Relaxed structures from a DFT study of an N dangling bond (backed by three Ga) near the interface of SiO2 on the polar faces of GaN

They can include metastable forms and reference structures, such as a clean host or a free molecule. Learned potentials proposed many of the starting structures, and made any amorphous part.

A reaction's end (Ga79H7N75O73Si33, net moment 1 μB), relaxed in r2SCAN:
267
Lattice="11.4786 0 0 -0.4415 11.4701 0 0.483 -0.349 25.1699" pbc="T T T"
N 2.289 8.855 0.435
N 8.456 7.214 0.514
N 4.595 11.121 0.599
N 9.358 4.193 0.693
N 6.229 4.894 0.731
N 3.206 5.745 0.663
N 0.106 6.494 0.7
N 5.417 8.036 0.684
N 1.882 0.463 0.85
N 10.699 9.574 0.834
N 7.717 10.366 0.848
N 10.305 1.196 0.907
N 7.192 1.937 0.899
N 4.108 2.721 0.951
N 0.986 3.484 1.085
Ga 4.065 9.359 1.212
Ga 3.714 0.884 1.344
Ga 7.995 5.444 1.262
Ga 4.981 6.222 1.349
Ga 1.869 7.066 1.252
Ga 10.247 7.749 1.257
Ga 7.198 8.563 1.333
Ga 1.02 10.09 1.324
Ga 6.753 0.123 1.386
Ga 8.972 2.441 1.439
Ga 2.782 4.012 1.415
Ga 11.083 4.77 1.351
Ga 0.551 1.679 1.514
Ga 5.874 3.196 1.518
Ga 9.446 10.898 1.5
N 1.891 7.049 3.238
N 10.243 7.782 3.246
N 4.083 9.324 3.215
N 6.745 0.127 3.347
N 3.672 0.895 3.328
N 11.129 4.737 3.325
N 8.046 5.502 3.252
N 4.975 6.266 3.295
N 7.184 8.543 3.283
N 1.014 10.072 3.285
N 0.574 1.668 3.44
N 8.945 2.443 3.391
N 5.863 3.198 3.432
N 2.775 3.988 3.366
N 9.409 10.851 3.423
Ga 3.211 5.779 3.945
Ga 0.114 6.532 3.905
Ga 8.499 7.265 3.937
Ga 5.405 8.055 3.917
Ga 2.342 8.817 3.927
Ga 1.91 0.375 3.972
Ga 10.276 1.173 4.035
Ga 7.183 1.906 4.009
Ga 4.08 2.682 3.999
Ga 0.996 3.48 3.978
Ga 9.36 4.246 3.966
Ga 6.302 5.006 3.974
Ga 10.734 9.546 3.951
Ga 7.627 10.321 3.976
Ga 4.537 11.084 3.958
N 1.891 0.379 5.925
N 7.167 1.916 5.946
N 0.992 3.463 5.918
N 9.363 4.245 5.916
N 6.296 5.004 5.923
N 3.223 5.765 5.892
N 0.122 6.524 5.877
N 8.499 7.277 5.901
N 5.419 8.05 5.892
N 2.345 8.827 5.891
N 10.741 9.557 5.904
N 7.629 10.323 5.931
N 4.54 11.089 5.924
N 10.278 1.163 5.979
N 4.072 2.692 5.951
Ga 8.931 2.453 6.542
Ga 11.143 4.73 6.527
Ga 1.901 7.038 6.505
Ga 10.264 7.79 6.539
Ga 6.749 0.129 6.571
Ga 3.647 0.892 6.559
Ga 0.59 1.674 6.564
Ga 5.851 3.218 6.555
Ga 2.744 3.994 6.552
Ga 8.046 5.51 6.592
Ga 4.978 6.273 6.572
Ga 7.181 8.546 6.571
Ga 4.106 9.31 6.572
Ga 1.01 10.078 6.577
Ga 9.408 10.818 6.552
N 1.925 7.04 8.433
N 6.76 0.133 8.529
N 3.64 0.896 8.511
N 0.603 1.664 8.523
N 8.916 2.449 8.47
N 5.84 3.224 8.504
N 2.714 4.006 8.495
N 11.137 4.71 8.473
N 4.984 6.268 8.536
N 10.258 7.793 8.493
N 7.192 8.552 8.538
N 4.123 9.31 8.547
N 9.43 10.805 8.501
N 8.027 5.504 8.557
N 1.012 10.086 8.555
Ga 10.264 1.168 9.018
Ga 0.155 6.515 9.001
Ga 7.159 1.943 9.136
Ga 4.045 2.724 9.066
Ga 9.368 4.216 9.131
Ga 2.331 8.789 9.145
Ga 4.541 11.125 9.131
Ga 1.903 0.392 9.229
Ga 0.972 3.455 9.186
Ga 6.259 4.979 9.241
Ga 3.21 5.767 9.179
Ga 8.507 7.279 9.201
Ga 5.455 8.022 9.21
Ga 10.743 9.537 9.211
Ga 7.669 10.335 9.173
N 10.229 1.179 10.897
N 0.222 6.516 10.866
N 3.983 2.755 10.951
N 7.121 1.95 11.085
N 9.353 4.2 11.071
N 3.223 5.76 11.103
N 2.37 8.793 11.094
N 7.736 10.361 11.122
N 4.531 11.145 11.115
N 0.897 3.425 11.211
N 8.505 7.265 11.18
N 5.481 8.045 11.232
N 1.925 0.401 11.288
N 6.213 4.95 11.254
N 10.788 9.481 11.252
Ga 4.124 9.334 11.489
Ga 11.102 4.837 11.605
Ga 6.796 0.154 11.708
Ga 3.744 1.043 11.744
Ga 0.43 1.569 11.707
Ga 8.918 2.41 11.67
Ga 5.716 3.114 11.73
Ga 10.347 7.589 11.672
Ga 9.534 10.902 11.683
Ga 2.715 3.994 11.797
Ga 8.013 5.444 11.771
Ga 1.89 6.993 11.789
Ga 7.267 8.613 11.894
Ga 1.093 10.029 11.921
Ga 4.911 6.26 11.96
O 10.63 6.036 13.057
O 10.959 0.321 13.19
O 4.878 2.039 13.211
H 2.727 3.936 13.322
H 1.677 6.928 13.297
O 8.937 1.986 13.435
O 6.645 -0.163 13.451
O 8.179 5.303 13.562
O 7.4 8.935 13.689
O 1.474 9.768 13.667
O 4.808 6.355 13.787
Si 9.603 5.574 14.244
Si 9.823 0.924 14.258
Si 7.072 10.355 14.411
Si 4.96 2.421 14.815
O 8.499 11.116 14.754
O 6.064 3.631 14.871
O 3.185 8.079 14.893
Si 2.394 9.49 14.945
O 10.135 4.242 14.963
O 3.546 10.646 14.969
Si 3.943 6.667 15.117
O 3.512 2.913 15.338
O 2.822 5.488 15.329
O 9.629 6.823 15.275
O 10.586 1.676 15.469
O 0.982 3.505 15.681
O 6.102 10.239 15.721
O 5.434 1.199 15.751
Si 10.895 3.202 15.935
Si 2.494 4.023 15.935
O 7.381 5.831 16.034
Si 4.738 11.08 15.988
Si 6.783 4.305 16.163
O 1.543 9.539 16.305
Si 8.527 6.938 16.439
O 4.8 6.784 16.531
O 7.906 3.282 16.704
O 8.189 8.516 16.654
O 10.507 9.858 16.857
O 5.626 4.437 17.298
O 10.354 3.349 17.473
O 2.621 4.106 17.523
Si 0.5 9.575 17.511
Si 9.025 9.641 17.487
O 4.228 10.802 17.497
O 8.12 10.97 17.678
Si 5.279 5.932 17.85
O 9.127 6.467 17.867
Si 8.824 3.196 18.048
O 0.526 8.153 18.309
O 0.921 10.78 18.529
O 6.611 6.428 18.682
O 8.581 1.813 18.829
Si 2.758 4.862 18.925
O 4.07 5.821 18.911
Si 4.882 -0.185 19.03
Si 8.016 0.31 18.991
O 9.372 9.182 19.009
O 6.425 0.268 19.137
O 8.359 4.358 19.089
Si 8.143 5.967 19.061
O 1.47 5.796 19.218
O 3.998 1.152 19.299
Si 0.996 7.293 19.605
O 2.929 3.655 19.967
O 4.033 10.039 20.014
Si 1.194 -0.139 20.052
O 1.626 1.409 20.249
Si 3.113 2.091 20.29
O 2.262 8.053 20.26
O 8.15 11.07 20.337
Si 9.432 10.093 20.358
O 8.604 6.614 20.46
O 10.697 11.089 20.474
O 11.235 7.122 20.656
Si 2.869 9.385 20.951
O 1.693 10.491 21.059
Si 9.775 7.358 21.3
O 9.483 8.943 21.477
O 3.897 2.159 21.701
O 5.44 0.064 22.275
O 3.234 8.956 22.486
Si 4.829 1.447 22.79
O 9.673 6.749 22.827
O 4.934 4.552 23.429
O 2.344 5.263 23.404
O 5.781 8.987 23.38
O 11.068 4.583 23.545
O 1.053 7.694 23.511
O 9.78 2.225 23.612
O 5.983 2.263 23.595
O 8.355 4.401 23.616
O 1.126 1.161 23.717
O 6.992 6.58 23.653
O 7.801 -0.222 23.821
O 4.302 6.98 23.807
O 8.346 8.648 23.833
Si 2.259 8.702 23.781
Ga 5.613 10.72 23.763
O 9.919 10.659 23.825
O 3.745 0.87 23.929
H 2.446 3.373 23.885
Ga 6.585 4.028 23.947
Ga 0.73 5.934 23.899
Si 8.544 7.064 23.944
O 1.578 10.176 23.89
Si 9.785 3.765 24.036
Si 3.785 5.454 24.026
Ga 10.866 0.899 24.101
Si 5.768 7.596 24.081
Si 8.454 10.183 24.248
Si 2.3 0.244 24.256
H 2.782 2.823 24.256
H 7.655 1.553 25.043
H 11.134 9.345 24.986
H 4.705 2.394 25.107

A reaction's end (Ga79H7N75O73Si33, net moment 1 μB), relaxed in r2SCAN:
267
Lattice="11.4786 0 0 -0.4415 11.4701 0 0.483 -0.349 25.1699" pbc="T T T"
N 2.3 8.858 0.435
N 8.456 7.215 0.509
N 4.592 11.124 0.605
N 9.368 4.193 0.701
N 6.243 4.892 0.744
N 3.221 5.745 0.708
N 0.114 6.496 0.712
N 5.409 8.024 0.686
N 10.706 9.576 0.827
N 7.717 10.365 0.844
N 1.89 0.468 0.853
N 10.306 1.194 0.911
N 7.196 1.934 0.899
N 4.114 2.728 0.962
N 0.999 3.482 1.054
Ga 4.069 9.358 1.218
Ga 8.005 5.446 1.268
Ga 1.877 7.07 1.262
Ga 10.249 7.749 1.252
Ga 7.195 8.56 1.326
Ga 1.027 10.095 1.319
Ga 6.755 0.122 1.388
Ga 3.717 0.891 1.355
Ga 8.974 2.441 1.441
Ga 2.786 4.011 1.429
Ga 11.096 4.767 1.354
Ga 4.995 6.216 1.369
Ga 0.554 1.684 1.509
Ga 5.882 3.196 1.525
Ga 9.447 10.896 1.498
N 1.894 7.052 3.247
N 10.246 7.783 3.243
N 4.087 9.324 3.22
N 6.748 0.126 3.348
N 3.675 0.896 3.335
N 11.136 4.735 3.326
N 8.053 5.503 3.257
N 4.982 6.264 3.311
N 7.185 8.543 3.279
N 1.018 10.074 3.282
N 0.576 1.671 3.437
N 8.947 2.443 3.393
N 5.866 3.197 3.439
N 2.772 3.985 3.375
N 9.412 10.85 3.421
Ga 3.213 5.78 3.95
Ga 0.116 6.533 3.905
Ga 8.502 7.268 3.938
Ga 5.41 8.056 3.923
Ga 2.345 8.82 3.931
Ga 10.738 9.546 3.949
Ga 1.911 0.376 3.973
Ga 10.279 1.172 4.033
Ga 7.186 1.905 4.013
Ga 4.084 2.682 4.007
Ga 0.996 3.478 3.987
Ga 9.365 4.246 3.968
Ga 6.31 5.004 3.982
Ga 7.63 10.32 3.975
Ga 4.541 11.084 3.963
N 1.893 0.38 5.926
N 7.17 1.916 5.949
N 0.994 3.463 5.924
N 9.366 4.246 5.918
N 6.301 5.004 5.93
N 3.226 5.765 5.896
N 0.124 6.524 5.878
N 8.502 7.278 5.902
N 5.422 8.051 5.896
N 2.348 8.829 5.894
N 10.745 9.558 5.903
N 7.632 10.323 5.93
N 4.543 11.09 5.927
N 10.281 1.163 5.978
N 4.075 2.693 5.956
Ga 8.935 2.453 6.544
Ga 11.146 4.732 6.531
Ga 1.903 7.039 6.507
Ga 10.267 7.791 6.539
Ga 6.752 0.128 6.574
Ga 3.65 0.892 6.561
Ga 0.592 1.674 6.567
Ga 5.855 3.218 6.56
Ga 2.746 3.995 6.556
Ga 8.05 5.511 6.595
Ga 4.981 6.273 6.575
Ga 7.184 8.547 6.573
Ga 4.109 9.311 6.575
Ga 1.013 10.08 6.579
Ga 9.411 10.818 6.551
N 1.928 7.042 8.434
N 6.762 0.134 8.531
N 3.642 0.897 8.513
N 0.605 1.665 8.525
N 8.919 2.45 8.471
N 5.842 3.225 8.507
N 2.716 4.007 8.499
N 11.139 4.711 8.476
N 4.987 6.269 8.539
N 10.26 7.794 8.493
N 7.195 8.553 8.54
N 9.432 10.806 8.501
N 8.031 5.505 8.559
N 4.125 9.311 8.55
N 1.014 10.087 8.557
Ga 10.267 1.169 9.02
Ga 0.158 6.517 9.002
Ga 7.162 1.944 9.137
Ga 4.048 2.725 9.068
Ga 9.371 4.217 9.133
Ga 2.334 8.791 9.147
Ga 4.544 11.127 9.133
Ga 1.905 0.393 9.232
Ga 0.975 3.456 9.189
Ga 6.262 4.981 9.243
Ga 3.212 5.769 9.181
Ga 8.51 7.28 9.203
Ga 5.458 8.023 9.211
Ga 10.745 9.539 9.212
Ga 7.672 10.336 9.174
N 10.231 1.18 10.898
N 0.224 6.518 10.867
N 3.985 2.756 10.952
N 7.124 1.952 11.086
N 9.355 4.202 11.072
N 3.225 5.762 11.105
N 2.372 8.795 11.097
N 7.739 10.363 11.122
N 4.534 11.147 11.117
N 0.899 3.427 11.213
N 8.508 7.266 11.181
N 5.484 8.047 11.233
N 1.927 0.403 11.29
N 6.214 4.952 11.256
N 10.79 9.483 11.253
Ga 4.127 9.337 11.491
Ga 11.105 4.84 11.606
Ga 6.799 0.156 11.708
Ga 3.746 1.045 11.746
Ga 0.432 1.57 11.71
Ga 8.92 2.412 11.671
Ga 5.718 3.116 11.731
Ga 10.349 7.591 11.674
Ga 9.537 10.904 11.685
Ga 2.717 3.996 11.798
Ga 8.015 5.446 11.772
Ga 1.892 6.995 11.791
Ga 7.27 8.614 11.894
Ga 1.094 10.031 11.922
Ga 4.913 6.263 11.962
O 10.631 6.041 13.056
O 10.963 0.325 13.191
O 4.883 2.041 13.21
H 2.73 3.937 13.323
H 1.677 6.93 13.299
O 6.649 -0.162 13.45
O 8.938 1.987 13.436
O 8.18 5.305 13.563
O 7.405 8.935 13.689
O 1.47 9.772 13.668
O 4.806 6.366 13.788
Si 9.604 5.578 14.243
Si 9.826 0.926 14.259
Si 7.077 10.355 14.41
Si 4.963 2.425 14.813
O 8.504 11.117 14.753
O 6.062 3.639 14.869
O 3.176 8.083 14.898
Si 2.393 9.498 14.945
O 10.139 4.246 14.959
O 3.552 10.649 14.958
Si 3.937 6.672 15.117
O 3.514 2.914 15.336
O 2.82 5.489 15.323
O 9.63 6.829 15.273
O 10.585 1.679 15.471
O 5.439 1.202 15.747
O 0.983 3.504 15.678
O 6.105 10.239 15.718
Si 10.895 3.206 15.934
Si 2.494 4.024 15.93
O 7.375 5.845 16.029
Si 4.742 11.082 15.98
Si 6.782 4.317 16.159
O 1.547 9.562 16.307
Si 8.525 6.949 16.435
O 4.791 6.789 16.532
O 8.193 8.528 16.649
O 7.909 3.296 16.696
O 10.508 9.876 16.853
O 5.627 4.445 17.296
O 10.354 3.357 17.471
O 2.623 4.109 17.517
Si 0.5 9.592 17.51
Si 9.027 9.655 17.483
O 4.23 10.804 17.488
O 8.116 10.98 17.674
Si 5.274 5.937 17.85
O 9.122 6.477 17.863
Si 8.822 3.207 18.044
O 0.524 8.167 18.302
O 0.919 10.794 18.533
O 6.604 6.44 18.679
O 8.571 1.824 18.822
Si 2.75 4.867 18.919
O 4.066 5.82 18.912
Si 4.878 -0.178 19.019
Si 8.012 0.32 18.986
O 9.377 9.198 19.006
O 6.421 0.273 19.138
O 8.346 4.369 19.081
Si 8.137 5.979 19.055
O 1.461 5.803 19.202
O 3.993 1.16 19.276
Si 0.993 7.301 19.594
O 2.907 3.659 19.962
O 4.028 10.048 20.005
Si 1.198 -0.138 20.061
O 2.27 8.049 20.242
O 1.647 1.404 20.28
Si 3.129 2.099 20.288
O 8.15 11.083 20.333
Si 9.433 10.107 20.356
H 11.132 3.25 20.506
O 8.601 6.626 20.452
O 10.697 11.104 20.479
O 11.234 7.138 20.649
H 10.491 3.527 20.757
Si 2.873 9.379 20.942
O 1.685 10.47 21.059
Si 9.772 7.368 21.294
O 9.48 8.955 21.474
O 3.96 2.188 21.668
O 5.358 0.037 22.324
O 3.247 8.936 22.468
Si 4.836 1.472 22.802
O 9.661 6.757 22.817
O 5.738 8.964 23.404
O 4.924 4.473 23.497
O 11.05 4.606 23.545
O 2.332 5.06 23.539
O 1.119 7.654 23.508
O 6.049 2.236 23.572
O 9.772 2.229 23.622
O 8.361 4.414 23.625
O 6.979 6.568 23.653
O 7.79 -0.241 23.804
O 1.124 1.205 23.751
O 4.283 6.914 23.797
O 8.328 8.643 23.829
Si 2.286 8.709 23.776
Ga 5.603 10.703 23.777
O 9.916 10.662 23.825
O 3.71 1.023 23.95
Ga 0.767 5.897 23.919
Si 8.533 7.057 23.937
O 1.64 10.208 23.875
Si 9.789 3.77 24.044
Ga 6.604 4.003 23.961
Ga 10.862 0.905 24.105
Si 3.779 5.386 24.078
Si 5.74 7.564 24.084
Si 8.45 10.177 24.241
Si 2.314 0.289 24.262
H 7.652 1.553 25.043
H 11.135 9.35 24.98
H 4.679 2.398 25.116

A reaction's end (Ga79H7N75O73Si33, net moment 1 μB), relaxed in r2SCAN:
267
Lattice="11.4786 0 0 -0.4415 11.4701 0 0.483 -0.349 25.1699" pbc="T T T"
N 2.299 8.857 0.435
N 8.456 7.214 0.509
N 4.591 11.123 0.605
N 9.367 4.191 0.7
N 6.242 4.891 0.744
N 3.22 5.745 0.708
N 0.112 6.495 0.712
N 5.408 8.023 0.686
N 10.705 9.576 0.827
N 7.716 10.364 0.843
N 1.889 0.467 0.853
N 10.304 1.194 0.91
N 7.195 1.934 0.899
N 4.113 2.727 0.962
N 0.998 3.482 1.054
Ga 4.068 9.357 1.218
Ga 8.005 5.446 1.267
Ga 1.876 7.07 1.262
Ga 10.248 7.749 1.252
Ga 7.194 8.559 1.326
Ga 1.027 10.095 1.32
Ga 6.754 0.122 1.388
Ga 3.716 0.89 1.355
Ga 8.973 2.44 1.442
Ga 2.785 4.01 1.429
Ga 11.095 4.766 1.353
Ga 4.994 6.215 1.369
Ga 0.553 1.683 1.509
Ga 5.881 3.195 1.526
Ga 9.446 10.895 1.498
N 1.893 7.051 3.247
N 10.245 7.783 3.243
N 4.086 9.323 3.22
N 6.747 0.126 3.348
N 3.674 0.895 3.335
N 11.134 4.735 3.326
N 8.052 5.502 3.257
N 4.981 6.263 3.311
N 7.184 8.542 3.279
N 1.017 10.073 3.282
N 0.575 1.67 3.437
N 8.946 2.443 3.394
N 5.865 3.196 3.439
N 2.771 3.984 3.375
N 9.41 10.849 3.421
Ga 3.212 5.78 3.95
Ga 0.115 6.533 3.905
Ga 8.502 7.267 3.937
Ga 5.409 8.056 3.923
Ga 2.344 8.82 3.931
Ga 10.737 9.546 3.949
Ga 1.911 0.376 3.973
Ga 10.278 1.172 4.034
Ga 7.185 1.905 4.014
Ga 4.083 2.681 4.007
Ga 0.995 3.478 3.987
Ga 9.364 4.245 3.968
Ga 6.309 5.004 3.982
Ga 7.629 10.319 3.975
Ga 4.54 11.083 3.963
N 1.892 0.38 5.926
N 7.169 1.915 5.95
N 0.993 3.463 5.924
N 9.366 4.246 5.918
N 6.3 5.003 5.93
N 3.225 5.764 5.896
N 0.123 6.524 5.878
N 8.501 7.278 5.902
N 5.421 8.051 5.896
N 2.346 8.829 5.894
N 10.744 9.558 5.903
N 7.631 10.323 5.93
N 4.542 11.09 5.927
N 10.28 1.163 5.978
N 4.074 2.693 5.956
Ga 8.934 2.453 6.544
Ga 11.145 4.731 6.531
Ga 1.902 7.039 6.507
Ga 10.266 7.791 6.539
Ga 6.751 0.128 6.574
Ga 3.649 0.892 6.561
Ga 0.591 1.673 6.567
Ga 5.854 3.217 6.56
Ga 2.745 3.995 6.556
Ga 8.049 5.511 6.595
Ga 4.98 6.273 6.575
Ga 7.183 8.547 6.573
Ga 4.108 9.311 6.575
Ga 1.012 10.079 6.579
Ga 9.41 10.818 6.552
N 1.927 7.042 8.434
N 6.761 0.134 8.531
N 3.641 0.897 8.513
N 0.604 1.665 8.526
N 8.918 2.45 8.471
N 5.841 3.224 8.507
N 2.715 4.007 8.499
N 11.138 4.711 8.476
N 4.986 6.269 8.539
N 10.259 7.794 8.493
N 7.194 8.553 8.54
N 9.431 10.806 8.501
N 8.03 5.505 8.559
N 4.124 9.311 8.55
N 1.013 10.087 8.557
Ga 10.266 1.169 9.021
Ga 0.157 6.517 9.002
Ga 7.161 1.944 9.138
Ga 4.046 2.725 9.068
Ga 9.37 4.217 9.133
Ga 2.333 8.791 9.147
Ga 4.543 11.127 9.133
Ga 1.904 0.393 9.232
Ga 0.973 3.456 9.189
Ga 6.261 4.98 9.243
Ga 3.211 5.768 9.181
Ga 8.509 7.28 9.203
Ga 5.457 8.023 9.211
Ga 10.744 9.538 9.212
Ga 7.671 10.336 9.174
N 10.23 1.18 10.898
N 0.223 6.518 10.867
N 3.984 2.756 10.952
N 7.123 1.952 11.086
N 9.354 4.202 11.072
N 3.224 5.762 11.105
N 2.371 8.795 11.097
N 7.738 10.363 11.123
N 4.533 11.147 11.117
N 0.898 3.427 11.213
N 8.507 7.266 11.181
N 5.483 8.047 11.233
N 1.926 0.403 11.29
N 6.213 4.952 11.255
N 10.789 9.483 11.254
Ga 4.125 9.336 11.491
Ga 11.104 4.84 11.607
Ga 6.798 0.156 11.708
Ga 3.745 1.045 11.746
Ga 0.431 1.57 11.711
Ga 8.919 2.412 11.672
Ga 5.717 3.116 11.731
Ga 10.348 7.591 11.674
Ga 9.536 10.904 11.685
Ga 2.716 3.996 11.798
Ga 8.014 5.446 11.772
Ga 1.891 6.995 11.791
Ga 7.269 8.614 11.895
Ga 1.094 10.031 11.922
Ga 4.912 6.263 11.961
O 10.63 6.041 13.057
O 10.962 0.327 13.191
O 4.881 2.041 13.211
H 2.728 3.937 13.322
H 1.676 6.93 13.299
O 8.937 1.988 13.436
O 6.649 -0.161 13.451
O 8.178 5.307 13.562
O 7.404 8.936 13.689
O 1.47 9.774 13.668
O 4.805 6.365 13.787
Si 9.602 5.579 14.243
Si 9.825 0.928 14.259
Si 7.076 10.356 14.41
Si 4.961 2.426 14.814
O 8.504 11.117 14.753
O 6.06 3.64 14.869
O 3.177 8.083 14.896
Si 2.394 9.498 14.945
O 10.136 4.246 14.96
O 3.552 10.649 14.96
Si 3.938 6.672 15.116
O 3.511 2.914 15.335
O 2.819 5.49 15.323
O 9.63 6.829 15.273
O 10.584 1.68 15.473
O 5.437 1.203 15.748
O 0.98 3.507 15.68
O 6.106 10.241 15.719
Si 10.893 3.208 15.935
Si 2.493 4.025 15.931
O 7.378 5.842 16.031
Si 4.742 11.083 15.981
Si 6.782 4.315 16.16
O 1.547 9.56 16.307
Si 8.526 6.948 16.436
O 4.792 6.79 16.53
O 7.906 3.29 16.696
O 8.193 8.527 16.651
O 10.509 9.874 16.853
O 5.627 4.446 17.297
O 10.35 3.36 17.472
O 2.624 4.109 17.517
Si 0.501 9.591 17.51
Si 9.028 9.654 17.484
O 4.23 10.805 17.489
O 8.118 10.979 17.675
Si 5.275 5.939 17.849
O 9.124 6.475 17.864
Si 8.818 3.206 18.045
O 0.525 8.166 18.303
O 0.919 10.794 18.533
O 6.604 6.443 18.678
O 8.574 1.823 18.825
Si 2.753 4.867 18.919
O 4.066 5.824 18.91
Si 4.878 -0.178 19.021
Si 8.013 0.318 18.988
O 9.379 9.197 19.006
O 6.423 0.272 19.139
O 8.338 4.368 19.078
Si 8.136 5.978 19.055
O 1.462 5.801 19.202
O 3.996 1.161 19.279
Si 0.995 7.301 19.595
O 2.913 3.66 19.961
O 4.028 10.048 20.005
Si 1.198 -0.138 20.061
O 2.272 8.047 20.243
O 1.649 1.402 20.28
Si 3.129 2.1 20.288
H 11.133 3.863 20.251
O 8.151 11.08 20.334
Si 9.434 10.105 20.356
O 8.601 6.625 20.452
O 10.697 11.104 20.48
O 11.235 7.136 20.649
H 10.814 3.563 20.851
Si 2.873 9.378 20.942
O 1.683 10.467 21.059
Si 9.772 7.365 21.294
O 9.483 8.952 21.474
O 3.959 2.188 21.67
O 5.359 0.037 22.324
O 3.247 8.937 22.469
Si 4.835 1.472 22.802
O 9.661 6.755 22.817
O 5.739 8.964 23.404
O 4.923 4.472 23.496
O 11.05 4.606 23.545
O 2.332 5.061 23.539
O 1.118 7.654 23.507
O 6.048 2.235 23.573
O 9.778 2.231 23.612
O 8.36 4.413 23.627
O 6.978 6.568 23.653
O 7.79 -0.241 23.804
O 1.124 1.205 23.752
O 4.283 6.914 23.797
O 8.329 8.642 23.828
Si 2.285 8.709 23.776
Ga 5.602 10.703 23.777
O 9.915 10.662 23.825
Ga 0.766 5.897 23.919
Si 8.532 7.056 23.936
O 1.638 10.208 23.875
O 3.71 1.02 23.951
Si 9.788 3.77 24.044
Ga 6.603 4.002 23.961
Ga 10.861 0.904 24.106
Si 3.778 5.386 24.078
Si 5.739 7.563 24.084
Si 8.449 10.177 24.241
Si 2.313 0.288 24.263
H 7.651 1.552 25.043
H 11.134 9.35 24.98
H 4.678 2.397 25.117
